Relaxed structures: TaNb3Fe8

In TaNb3Fe8, the spins of the Fe atoms were started parallel, alternating in sign from one plane of Fe to the next, or absent. Indices refer to the conventional cell of the ordered crystal (R3m). On the cubic axes of the simpler crystal in which Nb and Ta aren't told apart, (11-20) is of the type {110}. The atoms, the lattice and the sizes of the moments relaxed in each state.

TaNb3Fe8 (R3m), spins ferromagnetic, relaxed in PBEsol (VASP):
{"group": "R3m", "cell": {"a": 4.728, "c": 23.155}, "sites": [["Fe", "3a", 0, 0, 0.312], ["Fe", "3a", 0, 0, 0.8119], ["Fe", "9b", 0.001, 0.5005, 0.5621], ["Fe", "9b", 0.1668, 0.3336, 0.395], ["Nb", "3a", 0, 0, 0.1248], ["Nb", "3a", 0, 0, 0.4992], ["Nb", "3a", 0, 0, 0.6241], ["Ta", "3a", 0, 0, 0.9995]]}

TaNb3Fe8 (R3m), spins ferromagnetic, relaxed in rVV10 (our DFT code) (doubtful):
{"group": "R3m", "cell": {"a": 4.83, "c": 23.661}, "sites": [["Fe", "3a", 0, 0, 0.1881], ["Fe", "3a", 0, 0, 0.688], ["Fe", "9b", 0.0003, 0.5002, 0.9384], ["Fe", "9b", 0.1671, 0.3341, 0.7712], ["Nb", "3a", 0, 0, 0.376], ["Nb", "3a", 0, 0, 0.5009], ["Nb", "3a", 0, 0, 0.8752], ["Ta", "3a", 0, 0, 0.0003]]}

TaNb3Fe8 (R3m), spins ferromagnetic, relaxed in HSE06 (our DFT code):
{"group": "R3m", "cell": {"a": 4.961, "c": 24.288}, "sites": [["Fe", "3a", 0, 0, 0.3119], ["Fe", "3a", 0, 0, 0.8118], ["Fe", "9b", 0.0002, 0.5001, 0.5621], ["Fe", "9b", 0.1668, 0.3336, 0.3951], ["Nb", "3a", 0, 0, 0.1242], ["Nb", "3a", 0, 0, 0.4995], ["Nb", "3a", 0, 0, 0.6244], ["Ta", "3a", 0, 0, 0.9995]]}

TaNb3Fe8 (R3m), no spin, relaxed in r2SCAN (our DFT code):
{"group": "R3m", "cell": {"a": 4.729, "c": 23.151}, "sites": [["Fe", "3a", 0, 0, 0.188], ["Fe", "3a", 0, 0, 0.688], ["Fe", "9b", 0.1667, 0.3334, 0.2716], ["Fe", "9b", 0.1671, 0.3342, 0.7713], ["Nb", "3a", 0, 0, 0.3758], ["Nb", "3a", 0, 0, 0.5007], ["Nb", "3a", 0, 0, 0.8755], ["Ta", "3a", 0, 0, 0.0005]]}

TaNb3Fe8 (R3m), no spin, relaxed in PBEsol (VASP):
{"group": "R3m", "cell": {"a": 4.705, "c": 23.035}, "sites": [["Fe", "3a", 0, 0, 0.188], ["Fe", "3a", 0, 0, 0.688], ["Fe", "9b", 0.1667, 0.3334, 0.2716], ["Fe", "9b", 0.167, 0.334, 0.7714], ["Nb", "3a", 0, 0, 0.3758], ["Nb", "3a", 0, 0, 0.5007], ["Nb", "3a", 0, 0, 0.8754], ["Ta", "3a", 0, 0, 0.0005]]}

TaNb3Fe8 (R3m), no spin, relaxed in rVV10 (our DFT code):
{"group": "R3m", "cell": {"a": 4.792, "c": 23.454}, "sites": [["Fe", "3a", 0, 0, 0.312], ["Fe", "3a", 0, 0, 0.812], ["Fe", "9b", 0.0001, 0.5, 0.0617], ["Fe", "9b", 0.0008, 0.5004, 0.562], ["Nb", "3a", 0, 0, 0.1245], ["Nb", "3a", 0, 0, 0.4993], ["Nb", "3a", 0, 0, 0.6243], ["Ta", "3a", 0, 0, 0.9995]]}

TaNb3Fe8 (R3m), no spin, relaxed in HSE06 (our DFT code) (doubtful: the cells may differ in a second way, such as a distortion that only some of them made, so their differences needn't come from the stated change):
{"group": "R3m", "cell": {"a": 4.754, "c": 22.639}, "sites": [["Fe", "3a", 0, 0, 0.3123], ["Fe", "3a", 0, 0, 0.812], ["Fe", "9b", 0.0018, 0.5009, 0.5621], ["Fe", "9b", 0.1669, 0.3338, 0.3949], ["Nb", "3a", 0, 0, 0.1287], ["Nb", "3a", 0, 0, 0.4952], ["Nb", "3a", 0, 0, 0.6272], ["Ta", "3a", 0, 0, 0.9963]]}
